Relaxed structures from a DFT study of these cases:
- RuO4 adsorbed on a full inhibitor layer of 2,2,6,6-tetramethyl-3,5-heptanedione (enol) (bound by Hthd → C11H19O2* + ½ H2; 1.9 per nm²) on bare Ru(0001)
- the reaction RuO4 → RuO3* + O* at a full inhibitor layer of 2,2,6,6-tetramethyl-3,5-heptanedione (enol) (bound by Hthd → C11H19O2* + ½ H2; 1.9 per nm²) on bare Ru(0001)
- RuO4 adsorbed on a full inhibitor layer of 2,2,6,6-tetramethyl-3,5-heptanedione (enol) (bound by Hthd → C11H19O2* + ½ H2; 1.9 per nm²), less one molecule per cell, on bare Ru(0001)

They can include metastable forms and reference structures, such as a clean host or a free molecule. Learned potentials proposed many of the starting structures, and made any amorphous part.

A slab (C33H57O10Ru101), relaxed in r2SCAN+rVV10 with the first 50 atoms held:
201
Lattice="13.485 0 0 -6.7425 11.6784 0 0 0 27.5" pbc="T T F"
Ru 0 1.557 6
Ru 2.697 1.557 6
Ru 5.394 1.557 6
Ru 8.091 1.557 6
Ru 10.788 1.557 6
Ru -1.349 3.893 6
Ru 1.348 3.893 6
Ru 4.045 3.893 6
Ru 6.742 3.893 6
Ru 9.439 3.893 6
Ru -2.697 6.229 6
Ru 0 6.229 6
Ru 2.697 6.229 6
Ru 5.394 6.229 6
Ru 8.091 6.229 6
Ru -4.046 8.564 6
Ru -1.349 8.564 6
Ru 1.348 8.564 6
Ru 4.045 8.564 6
Ru 6.742 8.564 6
Ru -5.394 10.9 6
Ru -2.697 10.9 6
Ru 0 10.9 6
Ru 2.697 10.9 6
Ru 5.394 10.9 6
Ru 1.348 0.779 8.126
Ru 4.045 0.779 8.126
Ru 6.742 0.779 8.126
Ru 9.439 0.779 8.126
Ru 12.136 0.779 8.126
Ru 0 3.114 8.126
Ru 2.697 3.114 8.126
Ru 5.394 3.114 8.126
Ru 8.091 3.114 8.126
Ru 10.788 3.114 8.126
Ru -1.349 5.45 8.126
Ru 1.348 5.45 8.126
Ru 4.045 5.45 8.126
Ru 6.742 5.45 8.126
Ru 9.439 5.45 8.126
Ru -2.697 7.786 8.126
Ru 0 7.786 8.126
Ru 2.697 7.786 8.126
Ru 5.394 7.786 8.126
Ru 8.091 7.786 8.126
Ru -4.046 10.121 8.126
Ru -1.349 10.121 8.126
Ru 1.348 10.121 8.126
Ru 4.045 10.121 8.126
Ru 6.742 10.121 8.126
Ru 5.386 1.556 10.25
Ru 4.039 3.892 10.247
Ru -0.003 6.23 10.246
Ru 5.398 6.234 10.245
Ru -1.35 8.556 10.242
Ru 1.35 8.571 10.242
Ru 4.045 8.558 10.214
Ru 6.735 8.564 10.24
Ru 10.805 1.547 10.277
Ru -0.011 1.556 10.285
Ru 2.7 1.552 10.261
Ru 8.083 1.555 10.253
Ru -1.349 3.902 10.264
Ru 1.336 3.884 10.255
Ru 6.746 3.899 10.251
Ru 9.442 3.891 10.251
Ru -2.69 6.233 10.258
Ru 2.695 6.23 10.252
Ru 8.094 6.231 10.262
Ru -4.04 8.575 10.256
Ru -5.38 10.912 10.254
Ru -2.69 10.911 10.259
Ru -0.007 10.91 10.259
Ru 2.698 10.895 10.25
Ru 5.393 10.902 10.266
Ru 1.362 0.78 12.295
Ru 6.693 0.806 12.322
Ru 9.397 0.778 12.294
Ru 2.694 3.127 12.278
Ru 10.804 3.102 12.301
Ru 0.018 3.153 12.346
Ru 5.384 3.151 12.276
Ru 8.091 3.153 12.275
Ru 1.383 5.457 12.277
Ru 4.042 5.473 12.27
Ru 6.762 5.467 12.28
Ru 9.408 5.471 12.288
Ru -2.715 7.788 12.294
Ru 0.005 7.783 12.276
Ru 2.674 7.775 12.273
Ru 5.369 7.763 12.309
Ru 8.111 7.761 12.286
Ru -4.023 10.123 12.29
Ru -1.317 10.083 12.327
Ru 1.35 10.074 12.28
Ru 6.809 10.098 12.304
Ru 12.128 0.7 12.385
Ru -1.373 5.475 12.406
Ru 4.054 10.084 12.397
Ru 4.01 0.831 12.49
H 8.535 0.399 14.043
O 6.238 1.086 14.306
C 4.647 9.294 14.345
O 11.817 0.082 14.36
O 10.861 3.06 14.384
O 0.208 3.704 14.384
H 4.651 4.252 14.39
O 6.97 9.667 14.394
C 4.223 10.755 14.428
C 3.957 0.186 14.542
C 4.943 1.312 14.506
H 1.578 9.672 14.484
O -1.291 10.041 14.462
C -1.678 5.204 14.616
H 6.297 3.618 14.697
H 2.127 6.639 14.691
H 9.857 1.414 14.833
C -0.268 4.828 14.76
H 2.393 4.891 14.812
H 3.891 8.66 14.781
C 5.972 9.033 14.843
H 3.043 0.479 15.037
C 9.141 0.613 14.972
H 2.626 2.79 14.984
C 10.917 4.132 15.024
H 6.705 6.314 15.012
C 5.299 3.749 15.127
H 8.309 4.772 15.147
H -1.888 6.139 15.112
C -2.203 10.657 15.064
H 8.066 7.417 15.192
H -0.068 7.613 15.226
H 8.485 3.028 15.322
C 2.022 5.766 15.347
H -4.156 8.966 15.329
C 3.06 11.005 15.413
H -2.616 8.112 15.49
C 1.991 9.927 15.48
C 4.696 2.422 15.562
H 8.352 0.928 15.657
H 4.487 6.832 15.725
C 7.176 7.032 15.69
C 8.614 3.98 15.835
C 0.573 5.607 15.787
C 3.227 2.641 15.891
H 2.338 8.993 15.925
H 5.394 4.432 15.975
C -3.32 8.768 16.005
C 0.044 6.992 16.124
C 6.183 8.133 16.06
H 1.151 10.292 16.073
H 2.655 5.921 16.222
C 10.065 4.182 16.291
H -3.627 6.328 16.426
C -2.648 10.084 16.406
H 2.779 1.827 16.457
H 3.135 3.534 16.509
C 4.913 7.432 16.531
H 7.482 6.505 16.596
H -4.56 11.136 16.586
H 6.535 2.015 16.654
H 10.466 2.081 16.682
H 7.95 4.002 16.703
H -0.906 6.968 16.656
H 11.292 0.145 16.783
C 5.46 1.981 16.825
H 0.899 3.718 16.832
H 0.763 7.485 16.782
H -0.665 9.274 16.751
C 3.674 11.174 16.814
H 4.156 8.123 16.903
H -3.706 8.276 16.899
H 7.672 9.487 16.873
O 0.167 1.18 17.012
C 0.523 4.716 17.048
H 5.196 0.969 17.121
C 10.153 5.492 17.053
C 10.493 3.028 17.207
C 6.751 9.008 17.185
H 3.976 10.206 17.215
C -3.668 10.917 17.176
C -1.433 9.811 17.296
H -0.494 4.621 17.429
H -2.333 5.677 17.448
H 5.168 6.756 17.352
H 3.482 0.178 17.543
H 6.056 9.793 17.482
H 2.937 11.599 17.501
H 11.5 3.168 17.599
H 5.208 2.649 17.653
H -1.004 10.738 17.68
H 1.133 5.167 17.834
H 9.47 5.455 17.905
H 9.81 2.981 18.059
H 6.956 8.389 18.062
H -3.991 10.352 18.053
H -1.743 9.207 18.153
Ru 0.489 1.277 18.689
O 2.064 1.896 18.912
O -0.645 2.323 19.414
O -6.37 11.398 19.369

A slab (C33H57O10Ru101), relaxed in r2SCAN+rVV10 with the first 50 atoms held:
201
Lattice="13.485 0 0 -6.7425 11.6784 0 0 0 27.5" pbc="T T F"
Ru 0 1.557 6
Ru 2.697 1.557 6
Ru 5.394 1.557 6
Ru 8.091 1.557 6
Ru 10.788 1.557 6
Ru -1.349 3.893 6
Ru 1.348 3.893 6
Ru 4.045 3.893 6
Ru 6.742 3.893 6
Ru 9.439 3.893 6
Ru -2.697 6.229 6
Ru 0 6.229 6
Ru 2.697 6.229 6
Ru 5.394 6.229 6
Ru 8.091 6.229 6
Ru -4.046 8.564 6
Ru -1.349 8.564 6
Ru 1.348 8.564 6
Ru 4.045 8.564 6
Ru 6.742 8.564 6
Ru -5.394 10.9 6
Ru -2.697 10.9 6
Ru 0 10.9 6
Ru 2.697 10.9 6
Ru 5.394 10.9 6
Ru 1.348 0.779 8.126
Ru 4.045 0.779 8.126
Ru 6.742 0.779 8.126
Ru 9.439 0.779 8.126
Ru 12.136 0.779 8.126
Ru 0 3.114 8.126
Ru 2.697 3.114 8.126
Ru 5.394 3.114 8.126
Ru 8.091 3.114 8.126
Ru 10.788 3.114 8.126
Ru -1.349 5.45 8.126
Ru 1.348 5.45 8.126
Ru 4.045 5.45 8.126
Ru 6.742 5.45 8.126
Ru 9.439 5.45 8.126
Ru -2.697 7.786 8.126
Ru 0 7.786 8.126
Ru 2.697 7.786 8.126
Ru 5.394 7.786 8.126
Ru 8.091 7.786 8.126
Ru -4.046 10.121 8.126
Ru -1.349 10.121 8.126
Ru 1.348 10.121 8.126
Ru 4.045 10.121 8.126
Ru 6.742 10.121 8.126
Ru 2.693 1.562 10.244
Ru 5.387 1.561 10.236
Ru 8.09 1.559 10.243
Ru 6.741 3.893 10.232
Ru -2.702 6.239 10.246
Ru 0.007 6.244 10.248
Ru -4.042 8.565 10.247
Ru 4.043 8.56 10.233
Ru 6.734 8.564 10.242
Ru -5.385 10.904 10.245
Ru -0.014 1.552 10.275
Ru 10.804 1.556 10.278
Ru -1.344 3.896 10.25
Ru 1.343 3.89 10.255
Ru 4.056 3.887 10.254
Ru 9.448 3.893 10.259
Ru 2.692 6.22 10.278
Ru 5.396 6.223 10.256
Ru 8.085 6.228 10.261
Ru -1.347 8.565 10.253
Ru 1.36 8.571 10.256
Ru -2.694 10.894 10.262
Ru 0.007 10.891 10.256
Ru 2.705 10.893 10.252
Ru 5.387 10.9 10.271
Ru 1.364 0.785 12.282
Ru 3.999 0.753 12.318
Ru 6.733 0.792 12.262
Ru 9.414 0.793 12.293
Ru 0.043 3.141 12.317
Ru 2.71 3.116 12.272
Ru 10.829 3.13 12.321
Ru 8.113 3.156 12.261
Ru 1.336 5.42 12.348
Ru 4.068 5.447 12.292
Ru -1.381 5.511 12.324
Ru 6.743 5.46 12.292
Ru 9.41 5.482 12.285
Ru -2.721 7.803 12.29
Ru 0.017 7.815 12.288
Ru 2.692 7.766 12.299
Ru 5.379 7.75 12.297
Ru 8.1 7.752 12.286
Ru -4.044 10.101 12.284
Ru -1.31 10.134 12.349
Ru 1.364 10.085 12.289
Ru 6.802 10.112 12.298
Ru 12.133 0.725 12.369
Ru 5.391 3.054 12.417
Ru 4.064 10.089 12.455
H 8.527 0.58 14.072
O 6.362 2.008 14.053
O 0.659 4.265 14.163
O 11.838 0.253 14.349
O 11.122 3.208 14.431
O 6.982 9.879 14.393
C 4.228 0.895 14.48
C 5.098 2.113 14.473
C -1.468 5.413 14.519
C 4.669 9.491 14.471
O -1.09 10.643 14.453
C 4.239 10.932 14.475
C -0.006 5.307 14.576
H 2.24 7.279 14.637
H 1.638 9.845 14.632
H 4.856 5.062 14.72
H 9.87 1.634 14.781
H 6.482 4.396 14.892
H 2.688 5.59 14.945
H 3.937 8.856 14.945
C 6.012 9.293 14.941
C 9.158 0.837 14.972
H 3.289 1.149 14.955
C -2.305 4.325 14.994
H 8.59 5.159 15.015
H -1.772 6.349 14.965
H -0.07 8.102 15.038
C -2.005 11.313 15.002
H 2.848 3.532 15.104
H 6.883 6.704 15.132
H -4.097 9.583 15.106
H 8.671 3.406 15.218
H -2.541 8.744 15.24
H 8.208 7.844 15.334
C 5.505 4.465 15.372
C 2.158 6.447 15.354
C 3.093 11.253 15.461
C 4.903 3.093 15.645
C 2.04 10.171 15.608
H 8.396 1.192 15.671
C 8.837 4.359 15.721
C 0.696 6.153 15.652
C 7.332 7.42 15.824
C -3.258 9.368 15.777
C 0.019 7.484 15.943
C 3.435 3.288 15.997
H 4.657 7.112 16.087
H 2.413 9.285 16.122
C 10.277 4.499 16.222
C 6.315 8.499 16.207
H 1.198 10.562 16.181
H 5.621 5.003 16.315
H -3.323 6.675 16.278
H 2.648 6.751 16.28
C -2.606 10.669 16.259
H 2.239 0.082 16.368
H -0.965 7.381 16.394
H 2.977 2.427 16.477
H 8.154 4.432 16.57
H -3.645 8.822 16.639
H 11.345 0.491 16.745
H 10.504 2.403 16.729
H 6.74 2.5 16.654
H 3.35 4.119 16.699
H 1.156 4.313 16.737
H 7.651 6.884 16.72
H 0.637 8.031 16.656
H -0.699 9.742 16.733
C 5.665 2.48 16.836
C 5.1 7.802 16.804
H -5.723 9.997 16.802
C 3.745 11.501 16.833
C 0.629 5.249 16.906
C -3.094 5.839 16.938
H 5.366 1.448 17.01
O 0.253 1.814 16.986
C -3.647 11.501 16.995
H 4.336 8.505 17.141
C 10.591 3.37 17.21
H -0.398 5.007 17.174
C 6.919 9.467 17.23
C -1.467 10.325 17.231
H 4.084 10.56 17.267
H 3.513 0.739 17.409
H -2.114 5.992 17.387
H 9.761 0.26 17.522
H -1.89 3.457 17.624
H 6.196 10.21 17.566
H 5.448 3.047 17.745
H 5.415 7.221 17.675
H -1.01 11.221 17.654
H 1.085 5.767 17.754
H 9.662 5.857 17.752
H -4.026 10.925 17.842
H 9.883 3.419 18.041
H 7.259 8.909 18.107
H -1.874 9.737 18.057
Ru 0.602 1.847 18.66
O 2.192 2.426 18.887
O 0.459 0.272 19.295
O -0.5 2.896 19.43

A slab (C33H57O10Ru101), relaxed in r2SCAN+rVV10 with the first 50 atoms held:
201
Lattice="13.485 0 0 -6.7425 11.6784 0 0 0 27.5" pbc="T T F"
Ru 0 1.557 6
Ru 2.697 1.557 6
Ru 5.394 1.557 6
Ru 8.091 1.557 6
Ru 10.788 1.557 6
Ru -1.349 3.893 6
Ru 1.348 3.893 6
Ru 4.045 3.893 6
Ru 6.742 3.893 6
Ru 9.439 3.893 6
Ru -2.697 6.229 6
Ru 0 6.229 6
Ru 2.697 6.229 6
Ru 5.394 6.229 6
Ru 8.091 6.229 6
Ru -4.046 8.564 6
Ru -1.349 8.564 6
Ru 1.348 8.564 6
Ru 4.045 8.564 6
Ru 6.742 8.564 6
Ru -5.394 10.9 6
Ru -2.697 10.9 6
Ru 0 10.9 6
Ru 2.697 10.9 6
Ru 5.394 10.9 6
Ru 1.348 0.779 8.126
Ru 4.045 0.779 8.126
Ru 6.742 0.779 8.126
Ru 9.439 0.779 8.126
Ru 12.136 0.779 8.126
Ru 0 3.114 8.126
Ru 2.697 3.114 8.126
Ru 5.394 3.114 8.126
Ru 8.091 3.114 8.126
Ru 10.788 3.114 8.126
Ru -1.349 5.45 8.126
Ru 1.348 5.45 8.126
Ru 4.045 5.45 8.126
Ru 6.742 5.45 8.126
Ru 9.439 5.45 8.126
Ru -2.697 7.786 8.126
Ru 0 7.786 8.126
Ru 2.697 7.786 8.126
Ru 5.394 7.786 8.126
Ru 8.091 7.786 8.126
Ru -4.046 10.121 8.126
Ru -1.349 10.121 8.126
Ru 1.348 10.121 8.126
Ru 4.045 10.121 8.126
Ru 6.742 10.121 8.126
Ru 10.787 1.528 10.235
Ru -1.338 3.898 10.247
Ru 9.434 3.872 10.217
Ru 0.001 6.226 10.244
Ru 2.704 6.227 10.244
Ru 5.402 6.226 10.21
Ru -1.347 8.545 10.237
Ru -4.034 8.577 10.227
Ru 1.334 8.557 10.24
Ru 5.388 10.895 10.23
Ru 5.382 1.537 10.268
Ru 8.079 1.539 10.277
Ru 0.014 1.571 10.259
Ru 2.714 1.552 10.261
Ru 1.344 3.888 10.265
Ru 4.03 3.879 10.252
Ru 6.743 3.912 10.27
Ru -2.689 6.233 10.267
Ru 8.069 6.243 10.253
Ru 4.045 8.572 10.259
Ru 6.729 8.567 10.255
Ru -5.391 10.892 10.261
Ru -2.707 10.913 10.265
Ru -0.018 10.915 10.265
Ru 2.69 10.89 10.257
Ru 10.779 3.084 12.24
Ru 9.469 0.725 12.328
Ru 1.381 0.775 12.287
Ru 6.698 0.759 12.34
Ru 12.175 0.795 12.263
Ru 0.002 3.142 12.347
Ru 2.714 3.103 12.287
Ru 5.398 3.125 12.296
Ru 8.107 3.118 12.276
Ru 3.986 5.426 12.29
Ru 9.447 5.372 12.254
Ru 1.407 5.461 12.302
Ru -0.043 7.741 12.265
Ru -2.727 7.756 12.337
Ru 2.664 7.795 12.257
Ru 5.391 7.831 12.326
Ru -1.373 10.071 12.307
Ru 1.317 10.07 12.283
Ru 6.721 10.104 12.292
Ru -4.08 10.162 12.289
Ru -1.378 5.44 12.398
Ru 6.79 5.464 12.401
Ru 8.123 7.86 12.39
Ru 4.067 10.076 12.456
Ru 4.025 0.805 12.639
O 5.258 6.255 13.52
O -4.047 7.874 13.94
H 1.324 9.034 13.971
H 4.967 3.848 14.06
O 10.546 3.017 14.199
H 1.679 6.285 14.21
O 9.766 0.302 14.321
O 12.476 0.852 14.329
O 9.279 4.88 14.25
O 6.352 0.772 14.355
O -0.058 3.462 14.431
O -1.552 9.728 14.424
H 6.662 3.235 14.538
Ru 8.159 6.487 14.499
C 4.881 10.355 14.457
C 3.446 10.745 14.495
H 0.822 10.76 14.511
C 5.084 1.099 14.605
H 2.1 4.544 14.55
C -1.806 5.105 14.591
C 4.025 0.071 14.72
C 10.478 4.192 14.842
C -0.488 4.597 14.844
C 1.232 9.792 14.808
C 5.656 3.486 14.875
H 5.059 9.409 14.942
C 5.748 11.413 14.891
C 1.803 5.496 14.993
H -1.98 6.078 15.04
H 3.39 7.997 14.952
H 2.912 2.728 15.063
H -5.242 10.126 15.192
C -2.245 10.453 15.167
H 3.184 0.441 15.288
H -0.215 7.358 15.307
H 1.337 0.999 15.45
H 0.485 9.326 15.435
H 5.732 4.383 15.496
C 2.574 9.948 15.474
C 4.988 2.315 15.559
H 2.637 5.849 15.603
H 6.846 9.131 15.584
H 8.624 2.493 15.684
C 0.498 5.357 15.755
O 7.107 6.573 15.814
C 3.14 8.585 15.846
C 3.57 2.703 15.941
H -2.401 7.934 15.945
C 7.448 9.972 15.928
C 6.605 11.237 16.135
C 0 6.726 16.175
C 0.673 0.835 16.301
H 0.001 1.688 16.326
H 10.95 1.904 16.303
C 10.132 3.896 16.344
H 7.957 4.043 16.258
C 8.733 3.295 16.417
H 3.576 3.696 16.392
H 2.398 8.03 16.415
H -3.992 8.498 16.413
H 8.566 0.039 16.482
H 4.036 8.645 16.466
H 6.785 1.648 16.583
C -2.403 9.987 16.634
H 3.138 2.016 16.668
H -1.346 3.131 16.726
C -2.935 8.551 16.662
C 2.358 10.802 16.736
C 5.787 1.998 16.832
H 1.064 3.509 16.772
H 9.599 5.958 16.815
H -0.897 6.661 16.785
H 0.762 7.216 16.782
C 11.102 2.832 16.854
H 7.883 9.663 16.876
C 0.764 4.524 17.022
H -0.422 9.135 16.992
H -4.25 11.064 17.027
H -0.454 10.904 17.061
H 1.247 0.821 17.227
C 10.188 5.136 17.229
H 3.297 11.075 17.207
C -1.011 9.997 17.292
H 5.294 1.243 17.44
H 5.878 2.904 17.436
H 8.584 2.872 17.414
H -2.276 5.483 17.383
H 5.17 10.127 17.361
C 5.768 11.035 17.405
H 1.769 10.234 17.46
C -3.297 10.874 17.492
H 11.862 0.212 17.594
H 1.574 4.996 17.584
H 3.907 0.154 17.72
H -0.114 4.488 17.668
H -2.793 8.138 17.665
H 10.927 2.66 17.92
H 9.769 4.898 18.211
H 6.455 10.939 18.25
H -1.145 9.941 18.375
H -3.48 10.365 18.442

A slab (C22H38O8Ru101), relaxed in r2SCAN+rVV10 with the first 50 atoms held:
169
Lattice="13.485 0 0 -6.7425 11.6784 0 0 0 25" pbc="T T F"
Ru 0 1.557 6
Ru 2.697 1.557 6
Ru 5.394 1.557 6
Ru 8.091 1.557 6
Ru 10.788 1.557 6
Ru -1.349 3.893 6
Ru 1.348 3.893 6
Ru 4.045 3.893 6
Ru 6.742 3.893 6
Ru 9.439 3.893 6
Ru -2.697 6.229 6
Ru 0 6.229 6
Ru 2.697 6.229 6
Ru 5.394 6.229 6
Ru 8.091 6.229 6
Ru -4.046 8.564 6
Ru -1.349 8.564 6
Ru 1.348 8.564 6
Ru 4.045 8.564 6
Ru 6.742 8.564 6
Ru -5.394 10.9 6
Ru -2.697 10.9 6
Ru 0 10.9 6
Ru 2.697 10.9 6
Ru 5.394 10.9 6
Ru 1.348 0.779 8.126
Ru 4.045 0.779 8.126
Ru 6.742 0.779 8.126
Ru 9.439 0.779 8.126
Ru 12.136 0.779 8.126
Ru 0 3.114 8.126
Ru 2.697 3.114 8.126
Ru 5.394 3.114 8.126
Ru 8.091 3.114 8.126
Ru 10.788 3.114 8.126
Ru -1.349 5.45 8.126
Ru 1.348 5.45 8.126
Ru 4.045 5.45 8.126
Ru 6.742 5.45 8.126
Ru 9.439 5.45 8.126
Ru -2.697 7.786 8.126
Ru 0 7.786 8.126
Ru 2.697 7.786 8.126
Ru 5.394 7.786 8.126
Ru 8.091 7.786 8.126
Ru -4.046 10.121 8.126
Ru -1.349 10.121 8.126
Ru 1.348 10.121 8.126
Ru 4.045 10.121 8.126
Ru 6.742 10.121 8.126
Ru 10.783 1.546 10.248
Ru 2.698 1.573 10.242
Ru 5.405 1.551 10.22
Ru -1.346 3.88 10.25
Ru 1.343 3.906 10.231
Ru 4.031 3.893 10.224
Ru -2.702 6.243 10.245
Ru -1.353 8.574 10.23
Ru 1.371 8.572 10.248
Ru 2.695 10.898 10.234
Ru 0.007 1.556 10.251
Ru 8.094 1.559 10.276
Ru 6.736 3.883 10.254
Ru 9.436 3.889 10.257
Ru 0.01 6.232 10.272
Ru 2.681 6.229 10.288
Ru 5.398 6.23 10.256
Ru 8.095 6.228 10.257
Ru -4.042 8.55 10.256
Ru 4.06 8.566 10.261
Ru 6.75 8.569 10.253
Ru -5.4 10.886 10.256
Ru -2.695 10.912 10.254
Ru 0.001 10.894 10.255
Ru 5.393 10.88 10.26
Ru 1.382 0.747 12.268
Ru 9.458 0.732 12.296
Ru 12.181 0.818 12.271
Ru -0.039 3.075 12.323
Ru 2.716 3.113 12.315
Ru 5.362 3.138 12.306
Ru 8.054 3.075 12.329
Ru 10.779 3.098 12.287
Ru -1.43 5.399 12.327
Ru 6.759 5.45 12.291
Ru 4.078 5.468 12.295
Ru 9.419 5.458 12.284
Ru -2.659 7.76 12.335
Ru 2.702 7.791 12.322
Ru 5.408 7.755 12.291
Ru 8.129 7.753 12.284
Ru -4.034 10.107 12.306
Ru 1.386 10.119 12.284
Ru 6.731 10.127 12.341
Ru -1.333 10.207 12.299
Ru 4.006 0.82 12.355
Ru 1.35 5.532 12.438
Ru 0.037 7.828 12.381
Ru 6.827 0.731 12.456
Ru 4.073 10.125 12.494
O 1.344 3.854 13.534
O -1.215 7.952 13.943
O 7.096 2.141 14.089
O -0.982 11.309 14.104
H -4.477 10.269 14.215
O 12.206 1.137 14.342
C 5.85 2.702 14.335
O -1.366 5.252 14.261
O 6.302 10.258 14.339
C 4.637 0.356 14.403
C 4.702 1.792 14.368
H 5.707 7.223 14.405
H 6.996 5.337 14.472
Ru -0.022 6.507 14.507
H -2.854 9.389 14.535
C 5.017 9.95 14.49
C 3.96 11.021 14.516
H 4.501 5.25 14.611
H 3.259 7.626 14.639
H 9.744 2.925 14.683
H 3.829 2.258 14.799
C 11.18 0.646 14.893
C -3.623 10.056 14.923
H 1.97 0.949 14.961
H 3.059 10.709 15.025
H 11.38 3.334 15.258
H 7.984 4.104 15.267
H 6.876 8.185 15.337
C 7.059 4.668 15.353
C 5.866 7.774 15.355
C -3.044 11.371 15.436
C 10.426 2.894 15.547
C 5.847 3.755 15.467
H 3.651 4.001 15.532
C 4.567 4.591 15.494
C 3.435 8.203 15.561
C 4.812 8.846 15.555
H 8.513 0.895 15.749
H 2.614 8.911 15.674
H -4.141 9.513 15.719
C 2.527 0.591 15.84
O 1.024 6.516 15.823
C 10.598 1.455 16.047
H 5.789 7.028 16.144
H 7.13 5.328 16.22
H 9.991 3.516 16.334
H 1.826 0.015 16.448
H 2.84 1.457 16.425
H 4.566 5.238 16.374
H 3.353 7.489 16.382
H -1.41 10.315 16.41
C 9.262 0.913 16.547
C -2.183 11.04 16.67
H -0.883 1.829 16.806
H 6.773 2.274 16.773
C 5.951 2.99 16.801
C 5.067 9.499 16.925
H 6.012 10.047 16.92
H 5.026 2.448 17.006
H 2.607 11.588 16.971
H 5.046 0.256 17.061
C 11.641 1.475 17.18
H 4.26 10.184 17.186
H 8.892 1.568 17.339
H -2.811 10.617 17.457
H 11.776 0.491 17.627
H 6.121 3.685 17.627
H 5.115 8.729 17.699
H 11.3 2.162 17.958

A slab (C22H38O8Ru101), relaxed in r2SCAN+rVV10 with the first 50 atoms held:
169
Lattice="13.485 0 0 -6.7425 11.6784 0 0 0 25" pbc="T T F"
Ru 0 1.557 6
Ru 2.697 1.557 6
Ru 5.394 1.557 6
Ru 8.091 1.557 6
Ru 10.788 1.557 6
Ru -1.349 3.893 6
Ru 1.348 3.893 6
Ru 4.045 3.893 6
Ru 6.742 3.893 6
Ru 9.439 3.893 6
Ru -2.697 6.229 6
Ru 0 6.229 6
Ru 2.697 6.229 6
Ru 5.394 6.229 6
Ru 8.091 6.229 6
Ru -4.046 8.564 6
Ru -1.349 8.564 6
Ru 1.348 8.564 6
Ru 4.045 8.564 6
Ru 6.742 8.564 6
Ru -5.394 10.9 6
Ru -2.697 10.9 6
Ru 0 10.9 6
Ru 2.697 10.9 6
Ru 5.394 10.9 6
Ru 1.348 0.779 8.126
Ru 4.045 0.779 8.126
Ru 6.742 0.779 8.126
Ru 9.439 0.779 8.126
Ru 12.136 0.779 8.126
Ru 0 3.114 8.126
Ru 2.697 3.114 8.126
Ru 5.394 3.114 8.126
Ru 8.091 3.114 8.126
Ru 10.788 3.114 8.126
Ru -1.349 5.45 8.126
Ru 1.348 5.45 8.126
Ru 4.045 5.45 8.126
Ru 6.742 5.45 8.126
Ru 9.439 5.45 8.126
Ru -2.697 7.786 8.126
Ru 0 7.786 8.126
Ru 2.697 7.786 8.126
Ru 5.394 7.786 8.126
Ru 8.091 7.786 8.126
Ru -4.046 10.121 8.126
Ru -1.349 10.121 8.126
Ru 1.348 10.121 8.126
Ru 4.045 10.121 8.126
Ru 6.742 10.121 8.126
Ru 8.085 1.549 10.243
Ru -1.353 3.889 10.216
Ru 1.337 3.885 10.247
Ru 4.045 3.895 10.24
Ru 6.745 3.893 10.249
Ru -2.704 6.238 10.248
Ru 5.398 6.232 10.234
Ru 1.345 8.568 10.214
Ru -2.7 10.914 10.241
Ru 0.001 1.562 10.264
Ru 2.706 1.551 10.268
Ru 5.393 1.56 10.253
Ru 10.793 1.556 10.262
Ru 9.442 3.897 10.253
Ru -0.004 6.233 10.273
Ru 2.705 6.246 10.251
Ru 8.094 6.233 10.253
Ru -1.331 8.545 10.272
Ru -4.043 8.578 10.262
Ru 4.049 8.573 10.265
Ru 6.75 8.573 10.251
Ru -5.392 10.901 10.266
Ru -0.003 10.908 10.275
Ru 2.689 10.902 10.27
Ru 5.402 10.902 10.259
Ru 1.344 0.821 12.286
Ru 9.381 0.778 12.281
Ru 12.139 0.784 12.323
Ru 0.012 3.146 12.342
Ru 2.693 3.107 12.285
Ru 8.103 3.131 12.271
Ru 10.759 3.12 12.284
Ru 5.396 3.157 12.291
Ru 1.443 5.405 12.328
Ru 9.398 5.445 12.294
Ru 4.067 5.491 12.271
Ru 6.77 5.473 12.28
Ru 5.4 7.734 12.272
Ru -2.707 7.759 12.302
Ru 2.782 7.765 12.341
Ru 8.103 7.767 12.294
Ru -4.038 10.131 12.297
Ru -1.371 10.091 12.297
Ru 6.751 10.107 12.346
Ru 6.724 0.759 12.367
Ru -1.403 5.441 12.383
Ru -0.05 7.727 12.424
Ru 4.072 10.15 12.357
Ru 1.353 10.193 12.35
Ru 4.006 0.806 12.465
O 1.387 8.605 13.512
O -0.905 4.237 13.922
H 5.379 3.965 14.214
O 6.153 0.853 14.348
O 1.546 5.478 14.265
O 12.024 0.775 14.428
O -1.507 9.895 14.382
C 3.809 0.085 14.507
C 4.864 1.155 14.465
H 2.966 3.381 14.498
Ru -0.219 6 14.506
O 6.504 9.801 14.457
H 8.954 2.06 14.586
C 4.172 10.342 14.603
H 3.901 6.941 14.819
H 6.496 6.95 14.824
C 5.336 9.5 14.841
C 11.055 0.088 14.861
H -4.364 8.397 14.908
C -2.502 10.454 14.919
H 2.898 0.421 14.978
H 10.559 2.737 14.996
H 3.266 9.927 15.021
H -2.694 7.822 15.147
H 6.641 3.097 15.158
C 5.61 3.446 15.178
C 9.71 2.162 15.378
H 1.538 11.429 15.405
C 4.622 2.325 15.464
C 3.21 2.896 15.46
C -3.535 8.328 15.621
H 2.431 2.164 15.676
C 3.908 7.532 15.74
O -0.73 6.883 15.841
C 6.399 7.423 15.809
H 2.994 8.127 15.755
C 10.145 0.785 15.887
H 5.511 4.247 15.916
C 5.192 8.354 15.866
H -5.149 10.53 15.922
H 7.322 7.96 16.013
C -3.129 9.726 16.106
H 9.254 2.732 16.193
H 3.129 3.696 16.201
C 2.162 11.66 16.274
H -3.857 7.717 16.469
H 6.282 6.633 16.554
H 3.856 6.835 16.582
C -4.364 10.422 16.676
H -1.171 9.065 16.782
H 2.407 10.731 16.791
H 5.933 1.31 16.87
H 11.888 1.658 16.859
C 4.944 1.772 16.864
H 8.299 0.583 16.956
C 11.048 1.012 17.119
H -4.139 11.403 17.098
H 4.21 1.027 17.17
C 5.192 9.057 17.241
C -2.033 9.597 17.18
H 6.052 9.723 17.346
H 4.277 9.629 17.392
H 11.437 0.076 17.519
H -4.766 9.805 17.484
H -1.718 10.577 17.541
H 4.93 2.581 17.597
H 10.458 1.497 17.899
H 5.25 8.296 18.023
H -2.431 9.03 18.024
